Relaxed structures from a DFT study of the reaction O-H* + O-HfI3* → (O)2HfI2* + HI (later ligand exchange; following O-H* + HfI4 → O-HfI3* + HI; the grafted Hf is bonded to one O and one OH of the surface) on amorphous SiO2 with 4.1 OH per nm²

They can include metastable forms and reference structures, such as a clean host or a free molecule. Learned potentials proposed many of the starting structures, and made any amorphous part.

A slab (H11HfI3O60Si29), relaxed in r2SCAN+rVV10 with the first 34 atoms held:
104
Lattice="12.0481 0 0 -0.1842 12.0409 0 0 0 27.5" pbc="T T F"
H 6.495 8.504 6
H 1.397 2.37 6.221
H 5.891 4.253 6.189
H 11.44 11.547 6.235
O 0.269 11.591 6.618
O 0.771 2.226 6.933
O 8.161 3.645 7.092
H 10.633 4.226 7.212
Si 6.606 3.958 7.436
Si 6.571 8.685 7.449
Si 0.771 0.764 7.654
O 7.192 10.182 7.743
H 2.94 4.14 7.884
Si 9.444 3.98 8.027
O 5.941 2.668 8.148
O 7.549 7.546 8.092
O 5.076 8.57 8.086
O 2.237 0.405 8.21
O 6.488 5.182 8.481
O 9.145 0.083 8.704
O 11.695 0.874 8.784
O 9.067 5.368 8.81
O 3.884 10.753 8.875
O 9.703 2.679 8.951
Si 7.654 6.183 8.968
Si 7.948 10.878 9
Si 3.326 0.06 9.347
Si 10.2 1.178 9.301
Si 4.285 9.267 9.312
O 8.806 9.659 9.647
O 2.968 8.441 9.835
O 6.863 11.426 10.101
O 5.329 9.28 10.562
O 2.308 11.819 10.685
Si 3.003 4.289 9.332
O 2.975 5.884 9.468
O 4.474 1.168 9.665
Si 5.366 2.523 9.678
O 4.385 3.757 9.983
O 1.809 3.553 10.15
O 7.308 6.442 10.523
Si 2.843 7.019 10.58
O 10.317 1.074 10.904
O 6.506 2.647 10.86
Si 9.224 9.488 11.206
O 1.411 6.789 11.309
O 10.721 9.98 11.472
O 11.737 3.23 11.559
O 4.148 7.017 11.559
Si 1.308 3.281 11.672
O 9.008 7.979 11.708
Si 7.101 11.469 11.706
O 9.043 3.167 11.773
Si 10.449 2.336 11.92
Si 7.65 7.124 11.934
Si 4.95 8.4 11.908
Si 7.608 2.444 12.043
O 7.885 0.862 12.101
O 8.229 10.397 12.094
Si 2.022 0.263 12.152
O 1.965 1.894 12.232
O 0.344 11.767 12.374
O 6.407 8.025 12.482
O 1.709 4.547 12.628
O 5.859 11.216 12.709
Si 1.179 6.087 12.763
O 3.93 9.224 12.844
Si 11.467 10.528 12.798
O 7.94 6.069 13.112
O 0.268 9.264 13.324
O 2.766 11.59 13.278
O 10.683 1.787 13.409
O 11.708 6.08 13.351
O 7.262 2.788 13.619
O 1.958 7.119 13.757
O 10.408 11.152 13.878
Si 3.344 10.232 13.97
Si 1.152 8.402 14.388
Si 5.943 11.211 14.358
Si 10.366 0.617 14.477
H 7.657 4.328 14.665
Si 8.171 6.453 14.683
H 8.049 10.521 14.675
O 6.236 0.693 14.854
O 8.801 0.819 14.852
Si 7.458 1.732 14.898
Si 11.233 6.457 14.882
O 9.694 6.934 14.869
O 2.261 9.458 14.9
O 7.148 10.249 14.887
O 4.571 10.622 14.933
H 7.167 8.445 15.202
O 7.143 7.481 15.329
O 7.867 4.975 15.37
O 0.087 7.728 15.407
O 11.343 0.722 15.751
O 11.434 5.13 15.779
H 11.459 1.564 16.195
O 7.426 2.595 16.237
H 11.001 5.137 16.645
I 4.617 5.166 16.623
Hf 7.015 4.138 17.32
I 9.002 5.716 18.417
I 6.373 2.805 19.582

A slab (H11HfI3O60Si29), relaxed in r2SCAN+rVV10 with the first 34 atoms held:
104
Lattice="12.0481 0 0 -0.1842 12.0409 0 0 0 27.5" pbc="T T F"
H 6.495 8.504 6
H 1.397 2.37 6.221
H 5.891 4.253 6.189
H 11.44 11.547 6.235
O 0.269 11.591 6.618
O 0.771 2.226 6.933
O 8.161 3.645 7.092
H 10.633 4.226 7.212
Si 6.606 3.958 7.436
Si 6.571 8.685 7.449
Si 0.771 0.764 7.654
O 7.192 10.182 7.743
H 2.94 4.14 7.884
Si 9.444 3.98 8.027
O 5.941 2.668 8.148
O 7.549 7.546 8.092
O 5.076 8.57 8.086
O 2.237 0.405 8.21
O 6.488 5.182 8.481
O 9.145 0.083 8.704
O 11.695 0.874 8.784
O 9.067 5.368 8.81
O 3.884 10.753 8.875
O 9.703 2.679 8.951
Si 7.654 6.183 8.968
Si 7.948 10.878 9
Si 3.326 0.06 9.347
Si 10.2 1.178 9.301
Si 4.285 9.267 9.312
O 8.806 9.659 9.647
O 2.968 8.441 9.835
O 6.863 11.426 10.101
O 5.329 9.28 10.562
O 2.308 11.819 10.685
Si 3.013 4.296 9.331
O 3.001 5.891 9.462
O 4.473 1.165 9.662
Si 5.364 2.517 9.67
O 4.389 3.753 9.986
O 1.813 3.58 10.153
O 7.315 6.426 10.529
Si 2.844 7.021 10.577
O 6.521 2.62 10.827
O 10.326 1.086 10.903
Si 9.204 9.469 11.212
O 1.405 6.788 11.289
O 11.734 3.259 11.535
O 10.689 9.994 11.485
O 4.136 7.025 11.572
Si 1.303 3.306 11.671
O 8.999 7.96 11.718
Si 7.104 11.481 11.702
O 9.041 3.173 11.771
Si 10.456 2.356 11.912
Si 4.96 8.396 11.91
Si 7.61 2.442 12.016
Si 7.654 7.079 11.96
Si 2.01 0.28 12.144
O 7.926 0.859 12.097
O 8.189 10.366 12.101
O 1.96 1.913 12.221
O 0.327 11.796 12.364
O 6.41 7.997 12.488
O 1.692 4.57 12.637
O 5.852 11.276 12.705
Si 1.165 6.114 12.755
Si 11.426 10.579 12.799
O 3.964 9.245 12.853
O 7.938 6.014 13.131
O 11.696 6.125 13.339
O 0.238 9.331 13.348
O 2.761 11.61 13.268
O 10.717 1.824 13.4
O 7.166 2.788 13.553
O 1.94 7.17 13.73
O 10.341 11.229 13.843
Si 3.354 10.259 13.96
Si 5.952 11.222 14.348
Si 1.145 8.454 14.376
H 8.006 10.327 14.384
Si 10.358 0.687 14.488
Si 8.221 6.385 14.702
Si 7.411 1.81 14.83
O 9.694 7.066 14.772
O 7.157 10.247 14.837
O 6.261 0.693 14.898
O 8.824 1.045 14.918
Si 11.214 6.546 14.857
O 2.272 9.488 14.89
O 4.571 10.666 14.935
H 7.084 8.305 15.175
O 7.103 7.351 15.332
O 0.095 7.784 15.41
O 8.214 5.016 15.564
O 11.351 0.714 15.747
O 11.403 5.227 15.775
O 7.161 2.67 16.233
H 11.205 1.379 16.432
H 6.404 2.341 16.74
H 11.338 5.335 16.73
Hf 8.074 4.438 17.38
I 9.905 2.642 18.353
I 9.161 6.649 18.54
I 5.629 4.425 18.582

A slab (H11HfI3O60Si29), relaxed in r2SCAN+rVV10 with the first 34 atoms held:
104
Lattice="12.0481 0 0 -0.1842 12.0409 0 0 0 27.5" pbc="T T F"
H 6.495 8.504 6
H 1.397 2.37 6.221
H 5.891 4.253 6.189
H 11.44 11.547 6.236
O 0.269 11.59 6.618
O 0.771 2.226 6.933
O 8.161 3.645 7.092
H 10.634 4.226 7.212
Si 6.606 3.958 7.436
Si 6.571 8.685 7.449
Si 0.771 0.764 7.654
O 7.192 10.182 7.744
H 2.94 4.14 7.884
Si 9.444 3.98 8.027
O 5.941 2.668 8.148
O 7.549 7.546 8.092
O 5.076 8.57 8.086
O 2.237 0.405 8.21
O 6.488 5.182 8.481
O 9.145 0.083 8.704
O 11.695 0.874 8.784
O 9.067 5.368 8.81
O 3.884 10.753 8.875
O 9.703 2.679 8.951
Si 7.654 6.183 8.968
Si 7.948 10.878 9
Si 3.326 0.06 9.346
Si 10.2 1.178 9.301
Si 4.285 9.267 9.312
O 8.806 9.659 9.647
O 2.968 8.441 9.835
O 6.863 11.426 10.101
O 5.329 9.28 10.562
O 2.308 11.819 10.685
Si 3.003 4.289 9.332
O 2.98 5.885 9.466
O 4.476 1.167 9.666
Si 5.366 2.523 9.68
O 4.383 3.756 9.984
O 1.807 3.559 10.152
O 7.311 6.442 10.523
Si 2.845 7.019 10.578
O 10.317 1.072 10.903
O 6.508 2.65 10.861
Si 9.222 9.488 11.206
O 1.414 6.792 11.306
O 10.718 9.984 11.466
O 11.737 3.226 11.562
O 4.149 7.017 11.559
Si 1.307 3.284 11.674
O 9.007 7.979 11.712
Si 7.099 11.47 11.706
O 9.047 3.163 11.781
Si 10.452 2.329 11.926
Si 7.65 7.122 11.937
Si 4.95 8.4 11.908
Si 7.61 2.442 12.043
Si 2.021 0.267 12.15
O 7.887 0.861 12.094
O 8.225 10.395 12.097
O 1.97 1.898 12.228
O 0.341 11.774 12.367
O 6.408 8.024 12.484
O 1.701 4.552 12.629
O 5.857 11.223 12.71
Si 1.175 6.092 12.76
O 3.931 9.225 12.845
Si 11.472 10.528 12.787
O 7.938 6.065 13.114
O 11.701 6.109 13.334
O 0.285 9.267 13.3
O 2.762 11.592 13.277
O 10.691 1.772 13.411
O 7.264 2.778 13.622
O 1.959 7.118 13.758
O 10.421 11.139 13.884
Si 3.342 10.235 13.967
Si 1.153 8.405 14.376
Si 5.937 11.213 14.36
Si 10.361 0.612 14.475
H 8.034 10.494 14.622
H 7.667 4.315 14.674
Si 8.168 6.446 14.687
O 8.786 0.773 14.824
O 6.228 0.693 14.865
Si 7.464 1.717 14.895
Si 11.232 6.469 14.872
O 9.689 6.935 14.873
O 2.256 9.463 14.898
O 7.139 10.242 14.88
O 4.564 10.624 14.935
H 7.151 8.431 15.198
O 7.134 7.468 15.331
O 7.874 4.967 15.376
O 0.075 7.752 15.394
O 11.314 0.887 15.743
O 11.473 5.14 15.745
O 7.468 2.577 16.236
H 11.329 0.286 16.488
H 11.066 5.089 16.62
I 4.657 5.109 16.739
Hf 7.088 4.112 17.345
I 9.043 5.75 18.407
I 6.545 2.738 19.611

A slab (H11HfI3O60Si29), relaxed in r2SCAN+rVV10 with the first 34 atoms held:
104
Lattice="12.0481 0 0 -0.1842 12.0409 0 0 0 27.5" pbc="T T F"
H 6.495 8.504 6
H 1.397 2.37 6.221
H 5.891 4.253 6.189
H 11.44 11.547 6.235
O 0.269 11.591 6.618
O 0.771 2.226 6.933
O 8.161 3.645 7.092
H 10.633 4.226 7.212
Si 6.606 3.958 7.436
Si 6.571 8.685 7.449
Si 0.771 0.764 7.654
O 7.192 10.182 7.743
H 2.94 4.14 7.884
Si 9.444 3.98 8.027
O 5.941 2.668 8.148
O 7.549 7.546 8.092
O 5.076 8.57 8.086
O 2.237 0.405 8.21
O 6.488 5.182 8.481
O 9.145 0.083 8.704
O 11.695 0.874 8.784
O 9.067 5.368 8.81
O 3.884 10.753 8.875
O 9.703 2.679 8.951
Si 7.654 6.183 8.968
Si 7.948 10.878 9
Si 3.326 0.06 9.347
Si 10.2 1.178 9.301
Si 4.285 9.267 9.312
O 8.806 9.659 9.647
O 2.968 8.441 9.835
O 6.863 11.426 10.101
O 5.329 9.28 10.562
O 2.308 11.819 10.685
Si 3.004 4.289 9.332
O 2.975 5.884 9.468
O 4.474 1.168 9.665
Si 5.366 2.523 9.679
O 4.385 3.758 9.983
O 1.81 3.553 10.151
O 7.308 6.443 10.522
Si 2.843 7.02 10.581
O 10.318 1.074 10.904
O 6.506 2.646 10.861
Si 9.225 9.488 11.206
O 1.412 6.788 11.312
O 10.722 9.98 11.471
O 11.738 3.231 11.559
O 4.148 7.018 11.559
Si 1.309 3.282 11.672
O 9.009 7.979 11.707
Si 7.101 11.469 11.706
O 9.043 3.166 11.772
Si 10.45 2.336 11.92
Si 7.65 7.125 11.933
Si 4.95 8.4 11.908
Si 7.609 2.443 12.043
O 7.886 0.861 12.101
O 8.229 10.396 12.094
Si 2.023 0.262 12.152
O 1.965 1.894 12.232
O 0.344 11.766 12.374
O 6.408 8.026 12.482
O 1.709 4.546 12.63
O 5.86 11.216 12.71
Si 1.18 6.086 12.766
O 3.932 9.224 12.845
Si 11.468 10.527 12.797
O 7.942 6.069 13.108
O 0.268 9.263 13.324
O 2.767 11.591 13.278
O 10.683 1.787 13.409
O 11.711 6.077 13.356
O 7.266 2.787 13.621
O 1.959 7.119 13.76
O 10.408 11.151 13.876
Si 3.345 10.233 13.97
Si 1.153 8.403 14.389
Si 5.944 11.211 14.359
Si 10.368 0.616 14.476
H 7.666 4.327 14.653
Si 8.172 6.454 14.68
H 8.049 10.517 14.674
O 6.239 0.692 14.856
O 8.804 0.818 14.855
Si 7.462 1.73 14.899
Si 11.233 6.459 14.885
O 9.694 6.938 14.868
O 2.262 9.459 14.9
O 7.148 10.247 14.886
O 4.572 10.622 14.934
H 7.166 8.442 15.203
O 7.141 7.477 15.327
O 7.871 4.973 15.362
O 0.088 7.729 15.408
O 11.349 0.719 15.748
O 11.428 5.135 15.787
H 11.479 1.563 16.185
O 7.43 2.592 16.24
I 4.586 5.125 16.491
H 10.991 5.143 16.651
Hf 6.977 4.144 17.292
I 8.948 5.722 18.42
I 6.262 2.842 19.549

A slab (H10HfI2O60Si29), relaxed in r2SCAN+rVV10 with the first 34 atoms held:
102
Lattice="12.0481 0 0 -0.1842 12.0409 0 0 0 27.5" pbc="T T F"
H 6.495 8.504 6
H 1.397 2.37 6.221
H 5.891 4.253 6.189
H 11.44 11.547 6.235
O 0.269 11.591 6.618
O 0.771 2.226 6.933
O 8.161 3.645 7.092
H 10.633 4.226 7.212
Si 6.606 3.958 7.436
Si 6.571 8.685 7.449
Si 0.771 0.764 7.654
O 7.192 10.182 7.743
H 2.94 4.14 7.884
Si 9.444 3.98 8.027
O 5.941 2.668 8.148
O 7.549 7.546 8.092
O 5.076 8.57 8.086
O 2.237 0.405 8.21
O 6.488 5.182 8.481
O 9.145 0.083 8.704
O 11.695 0.874 8.784
O 9.067 5.368 8.81
O 3.884 10.753 8.875
O 9.703 2.679 8.951
Si 7.654 6.183 8.968
Si 7.948 10.878 9
Si 3.326 0.06 9.347
Si 10.2 1.178 9.301
Si 4.285 9.267 9.312
O 8.806 9.659 9.647
O 2.968 8.441 9.835
O 6.863 11.426 10.101
O 5.329 9.28 10.562
O 2.308 11.819 10.685
Si 3.023 4.286 9.323
O 3.024 5.883 9.445
O 4.47 1.163 9.659
Si 5.362 2.512 9.662
O 4.392 3.748 9.991
O 1.819 3.551 10.122
O 7.333 6.401 10.543
Si 2.853 7.013 10.553
O 6.534 2.612 10.789
O 10.35 1.1 10.904
O 1.393 6.775 11.223
Si 9.179 9.489 11.222
O 11.752 3.274 11.529
O 10.645 10.049 11.535
Si 1.322 3.289 11.644
O 4.128 7.02 11.569
O 9.046 3.2 11.706
O 9.022 7.961 11.67
Si 7.088 11.498 11.71
Si 10.455 2.39 11.887
Si 4.974 8.381 11.91
Si 7.627 2.448 11.969
Si 7.698 7.074 11.964
Si 1.992 0.262 12.141
O 7.956 0.868 12.064
O 8.128 10.343 12.105
O 1.956 1.898 12.217
O 0.308 11.796 12.387
O 6.413 7.943 12.498
O 1.753 4.564 12.581
Si 1.175 6.091 12.68
O 5.825 11.367 12.719
O 4.007 9.228 12.885
Si 11.377 10.614 12.858
O 8.074 6.067 13.17
O 11.718 6.031 13.287
O 2.726 11.566 13.257
O 10.667 1.905 13.403
O 0.139 9.343 13.44
O 7.166 2.838 13.476
O 1.909 7.174 13.659
O 10.328 11.307 13.911
Si 3.337 10.234 13.965
Si 1.088 8.412 14.368
Si 5.879 11.379 14.371
Si 10.301 0.779 14.495
Si 8.44 6.593 14.681
O 8.525 8.194 14.744
Si 7.374 1.933 14.826
H 7.761 8.793 14.755
O 6.173 0.857 14.893
O 8.743 1.05 14.89
Si 11.465 6.187 14.912
O 2.249 9.429 14.872
O 7.103 10.462 14.925
O 4.523 10.733 14.936
H 7.989 10.837 14.864
O 9.888 6.053 15.146
O 0.083 7.623 15.383
I 3.906 4.512 15.452
O 0.094 4.965 15.736
O 7.338 5.965 15.695
O 11.266 0.893 15.781
H 0.998 5.069 16.045
O 7.262 2.948 16.074
H 11.387 1.755 16.186
Hf 6.377 4.579 16.553
I 6.411 4.918 19.223

A slab (H10HfI2O60Si29), relaxed in r2SCAN+rVV10 with the first 34 atoms held:
102
Lattice="12.0481 0 0 -0.1842 12.0409 0 0 0 27.5" pbc="T T F"
H 6.495 8.504 6
H 1.397 2.37 6.221
H 5.891 4.253 6.189
H 11.44 11.547 6.235
O 0.269 11.591 6.618
O 0.771 2.226 6.933
O 8.161 3.645 7.092
H 10.633 4.226 7.212
Si 6.606 3.958 7.436
Si 6.571 8.685 7.449
Si 0.771 0.764 7.654
O 7.192 10.182 7.743
H 2.94 4.14 7.884
Si 9.444 3.98 8.027
O 5.941 2.668 8.148
O 7.549 7.546 8.092
O 5.076 8.57 8.086
O 2.237 0.405 8.21
O 6.488 5.182 8.481
O 9.145 0.083 8.704
O 11.695 0.874 8.784
O 9.067 5.368 8.81
O 3.884 10.753 8.875
O 9.703 2.679 8.951
Si 7.654 6.183 8.968
Si 7.948 10.878 9
Si 3.326 0.06 9.347
Si 10.2 1.178 9.301
Si 4.285 9.267 9.312
O 8.806 9.659 9.647
O 2.968 8.441 9.835
O 6.863 11.426 10.101
O 5.329 9.28 10.562
O 2.308 11.819 10.685
Si 3.021 4.299 9.332
O 3.033 5.895 9.46
O 4.476 1.16 9.659
Si 5.365 2.511 9.663
O 4.389 3.742 9.993
O 1.809 3.606 10.158
O 7.306 6.46 10.518
Si 2.856 7.021 10.575
O 6.556 2.612 10.78
O 10.327 1.075 10.902
Si 9.194 9.478 11.218
O 1.41 6.782 11.269
O 11.738 3.243 11.547
O 10.664 10.032 11.503
O 4.138 7.033 11.582
Si 1.31 3.316 11.675
O 9.008 7.966 11.731
Si 7.085 11.481 11.707
O 9.058 3.157 11.845
Si 10.479 2.319 11.927
Si 4.965 8.403 11.922
Si 7.597 2.417 12.003
Si 7.658 7.091 11.955
Si 2.007 0.289 12.141
O 7.95 0.848 12.073
O 8.148 10.34 12.106
O 1.974 1.925 12.214
O 0.312 11.832 12.355
O 6.408 7.977 12.518
O 1.675 4.584 12.647
Si 1.159 6.136 12.744
O 5.833 11.319 12.71
Si 11.407 10.624 12.814
O 3.978 9.258 12.865
O 7.966 5.951 13.039
O 11.689 6.169 13.324
O 2.745 11.613 13.263
O 10.732 1.816 13.426
O 0.227 9.378 13.357
O 7.073 2.794 13.49
H 9.313 3.87 13.682
O 1.927 7.206 13.709
O 10.328 11.266 13.864
Si 3.363 10.279 13.967
H 7.835 10.117 14.202
Si 1.137 8.488 14.368
Si 5.944 11.297 14.368
Si 10.269 0.708 14.519
O 9.327 4.298 14.549
Si 8.572 5.751 14.524
O 6.195 0.769 14.907
O 8.751 1.13 14.898
Si 7.327 1.906 14.859
Si 11.286 6.52 14.896
O 9.698 6.861 14.884
O 2.274 9.503 14.889
O 7.19 10.403 14.857
O 4.56 10.714 14.94
O 0.088 7.817 15.405
O 7.399 5.789 15.63
H 11.185 4.488 15.681
O 11.208 0.75 15.829
I 3.801 4.7 15.905
O 11.676 5.294 15.874
O 7.11 2.881 16.123
H 10.978 1.328 16.557
Hf 6.376 4.556 16.675
I 6.836 4.94 19.299

A slab (H10HfI2O60Si29), relaxed in r2SCAN+rVV10 with the first 34 atoms held:
102
Lattice="12.0481 0 0 -0.1842 12.0409 0 0 0 27.5" pbc="T T F"
H 6.495 8.504 6
H 1.397 2.37 6.221
H 5.891 4.253 6.189
H 11.44 11.547 6.235
O 0.269 11.591 6.618
O 0.771 2.226 6.933
O 8.161 3.645 7.092
H 10.633 4.226 7.212
Si 6.606 3.958 7.436
Si 6.571 8.685 7.449
Si 0.771 0.764 7.654
O 7.192 10.182 7.743
H 2.94 4.14 7.884
Si 9.444 3.98 8.027
O 5.941 2.668 8.148
O 7.549 7.546 8.092
O 5.076 8.57 8.086
O 2.237 0.405 8.21
O 6.488 5.182 8.481
O 9.145 0.083 8.704
O 11.695 0.874 8.784
O 9.067 5.368 8.81
O 3.884 10.753 8.875
O 9.703 2.679 8.951
Si 7.654 6.183 8.968
Si 7.948 10.878 9
Si 3.326 0.06 9.347
Si 10.2 1.178 9.301
Si 4.285 9.267 9.312
O 8.806 9.659 9.647
O 2.968 8.441 9.835
O 6.863 11.426 10.101
O 5.329 9.28 10.562
O 2.308 11.819 10.685
Si 3.013 4.297 9.33
O 3.025 5.893 9.458
O 4.47 1.162 9.656
Si 5.36 2.512 9.661
O 4.379 3.742 9.99
O 1.799 3.605 10.153
O 7.31 6.461 10.518
Si 2.859 7.021 10.569
O 6.533 2.607 10.784
O 10.34 1.094 10.902
Si 9.181 9.479 11.221
O 1.409 6.792 11.265
O 11.722 3.276 11.55
O 10.65 10.039 11.512
O 4.136 7.031 11.581
Si 1.29 3.318 11.668
O 9.006 7.968 11.744
Si 7.084 11.496 11.707
O 9.029 3.169 11.755
Si 10.443 2.363 11.919
Si 4.976 8.395 11.92
Si 7.596 2.437 11.993
Si 7.671 7.067 11.963
Si 2.004 0.292 12.135
O 7.945 0.86 12.076
O 8.139 10.345 12.11
O 1.954 1.927 12.214
O 0.318 11.82 12.367
O 6.412 7.948 12.522
O 1.682 4.585 12.641
Si 1.17 6.135 12.731
O 5.828 11.325 12.708
Si 11.396 10.626 12.819
O 3.989 9.251 12.869
O 8.005 5.911 13.022
O 11.708 6.161 13.335
O 2.746 11.619 13.26
O 10.725 1.822 13.401
O 0.205 9.367 13.364
O 7.055 2.805 13.476
O 1.934 7.203 13.707
O 10.349 11.272 13.9
Si 3.373 10.285 13.956
H 7.828 10.13 14.196
Si 1.142 8.488 14.354
Si 5.945 11.312 14.365
Si 10.267 0.741 14.511
Si 8.575 5.671 14.514
O 9.268 4.202 14.575
Si 7.337 1.922 14.838
O 6.201 0.781 14.902
O 8.746 1.128 14.887
Si 11.289 6.518 14.889
O 9.701 6.789 14.901
O 2.27 9.514 14.876
O 7.177 10.398 14.852
O 4.556 10.729 14.94
H 10.039 4.115 15.153
O 0.104 7.804 15.408
O 7.34 5.776 15.56
I 3.74 4.596 15.716
O 11.116 0.928 15.874
O 11.545 5.233 15.858
H 11.923 0.428 16
O 7.087 2.887 16.112
H 0.382 5.032 16.173
Hf 6.305 4.553 16.595
I 6.642 5.018 19.225

A slab (H10HfI2O60Si29), relaxed in r2SCAN+rVV10 with the first 34 atoms held:
102
Lattice="12.0481 0 0 -0.1842 12.0409 0 0 0 27.5" pbc="T T F"
H 6.495 8.504 6
H 1.397 2.37 6.221
H 5.891 4.253 6.189
H 11.44 11.547 6.236
O 0.269 11.59 6.618
O 0.771 2.226 6.933
O 8.161 3.645 7.092
H 10.634 4.226 7.212
Si 6.606 3.958 7.436
Si 6.571 8.685 7.449
Si 0.771 0.764 7.654
O 7.192 10.182 7.744
H 2.94 4.14 7.884
Si 9.444 3.98 8.027
O 5.941 2.668 8.148
O 7.549 7.546 8.092
O 5.076 8.57 8.086
O 2.237 0.405 8.21
O 6.488 5.182 8.481
O 9.145 0.083 8.704
O 11.695 0.874 8.784
O 9.067 5.368 8.81
O 3.884 10.753 8.875
O 9.703 2.679 8.951
Si 7.654 6.183 8.968
Si 7.948 10.878 9
Si 3.326 0.06 9.346
Si 10.2 1.178 9.301
Si 4.285 9.267 9.312
O 8.806 9.659 9.647
O 2.968 8.441 9.835
O 6.863 11.426 10.101
O 5.329 9.28 10.562
O 2.308 11.819 10.685
Si 3.008 4.293 9.329
O 2.998 5.889 9.452
O 4.472 1.166 9.662
Si 5.363 2.52 9.672
O 4.382 3.752 9.985
O 1.806 3.579 10.154
O 7.332 6.412 10.542
Si 2.848 7.017 10.568
O 6.514 2.635 10.832
O 10.327 1.083 10.904
Si 9.207 9.477 11.213
O 1.408 6.786 11.277
O 11.728 3.251 11.547
O 10.696 9.988 11.494
O 4.141 7.016 11.562
Si 1.297 3.3 11.671
O 9 7.967 11.717
Si 7.102 11.482 11.701
O 9.037 3.176 11.767
Si 10.444 2.352 11.914
Si 4.953 8.395 11.904
Si 7.603 2.447 12.024
Si 7.655 7.091 11.967
Si 2.014 0.274 12.146
O 7.915 0.865 12.077
O 8.2 10.381 12.099
O 1.954 1.908 12.223
O 0.335 11.78 12.373
O 6.404 8.006 12.478
O 1.683 4.566 12.636
Si 1.168 6.114 12.741
O 5.845 11.266 12.694
O 3.944 9.236 12.838
Si 11.444 10.555 12.81
O 7.937 6.088 13.201
O 11.694 6.157 13.311
O 2.764 11.606 13.271
O 10.693 1.814 13.407
O 0.252 9.3 13.351
O 7.184 2.788 13.563
O 1.961 7.151 13.721
O 10.384 11.196 13.883
Si 3.356 10.249 13.955
Si 5.933 11.257 14.339
Si 1.168 8.429 14.377
Si 10.33 0.663 14.477
H 8.052 10.544 14.552
Si 8.209 6.584 14.74
O 8.765 0.901 14.831
Si 7.402 1.788 14.844
Si 11.218 6.551 14.835
O 9.726 7.154 14.802
O 6.194 0.731 14.858
O 2.281 9.475 14.893
O 7.163 10.322 14.854
O 4.578 10.638 14.925
H 7.128 8.581 15.081
O 7.148 7.635 15.305
O 0.138 7.743 15.421
O 11.352 5.185 15.687
O 8.118 5.311 15.736
O 11.271 0.762 15.782
O 7.337 2.605 16.229
H 11.308 1.589 16.269
H 11.102 5.161 16.617
Hf 7.658 4.209 17.184
I 5.443 5.068 18.443
I 9.869 3.883 18.752

A slab (H10HfI2O60Si29), relaxed in r2SCAN+rVV10 with the first 34 atoms held:
102
Lattice="12.0481 0 0 -0.1842 12.0409 0 0 0 27.5" pbc="T T F"
H 6.495 8.504 6
H 1.397 2.37 6.221
H 5.891 4.253 6.189
H 11.44 11.547 6.236
O 0.269 11.59 6.618
O 0.771 2.226 6.933
O 8.161 3.645 7.092
H 10.634 4.226 7.212
Si 6.606 3.958 7.436
Si 6.571 8.685 7.449
Si 0.771 0.764 7.654
O 7.192 10.182 7.744
H 2.94 4.14 7.884
Si 9.444 3.98 8.027
O 5.941 2.668 8.148
O 7.549 7.546 8.092
O 5.076 8.57 8.086
O 2.237 0.405 8.21
O 6.488 5.182 8.481
O 9.145 0.083 8.704
O 11.695 0.874 8.784
O 9.067 5.368 8.81
O 3.884 10.753 8.875
O 9.703 2.679 8.951
Si 7.654 6.183 8.968
Si 7.948 10.878 9
Si 3.326 0.06 9.346
Si 10.2 1.178 9.301
Si 4.285 9.267 9.312
O 8.806 9.659 9.647
O 2.968 8.441 9.835
O 6.863 11.426 10.101
O 5.329 9.28 10.562
O 2.308 11.819 10.685
Si 3.015 4.297 9.329
O 3.024 5.894 9.456
O 4.47 1.162 9.656
Si 5.359 2.513 9.662
O 4.381 3.744 9.99
O 1.802 3.604 10.151
O 7.312 6.458 10.518
Si 2.858 7.021 10.568
O 6.531 2.608 10.786
O 10.343 1.099 10.903
Si 9.184 9.478 11.22
O 1.407 6.792 11.262
O 11.723 3.287 11.538
O 10.655 10.033 11.511
O 4.135 7.03 11.581
O 9.028 3.174 11.749
Si 1.291 3.319 11.664
O 9.007 7.967 11.742
Si 7.087 11.494 11.706
Si 10.445 2.375 11.91
Si 4.976 8.394 11.921
Si 7.599 2.436 11.991
Si 7.672 7.067 11.963
Si 2.002 0.29 12.137
O 7.949 0.86 12.071
O 8.144 10.347 12.107
O 1.949 1.926 12.209
O 0.316 11.816 12.369
O 6.411 7.944 12.521
O 1.683 4.585 12.638
Si 1.17 6.135 12.728
O 5.835 11.324 12.71
Si 11.392 10.626 12.822
O 3.991 9.25 12.87
O 8.009 5.912 13.025
O 11.708 6.157 13.334
O 2.75 11.616 13.256
O 10.732 1.844 13.396
O 0.194 9.367 13.378
O 7.067 2.798 13.48
O 1.931 7.204 13.705
O 10.323 11.276 13.882
Si 3.372 10.284 13.957
H 7.888 10.206 14.249
Si 1.14 8.488 14.358
Si 5.945 11.303 14.367
Si 10.283 0.753 14.487
Si 8.582 5.665 14.513
O 9.274 4.195 14.57
Si 7.346 1.908 14.835
O 6.204 0.775 14.903
O 8.751 1.097 14.882
Si 11.296 6.509 14.89
O 9.707 6.779 14.91
O 2.273 9.508 14.876
O 7.166 10.376 14.863
O 4.558 10.722 14.941
H 10.057 4.111 15.133
O 0.109 7.794 15.413
O 7.348 5.761 15.564
I 3.758 4.561 15.664
O 11.257 0.977 15.76
O 11.552 5.22 15.854
O 7.109 2.87 16.115
H 0.396 4.991 16.129
H 11.147 0.432 16.539
Hf 6.307 4.532 16.582
I 6.603 4.996 19.221
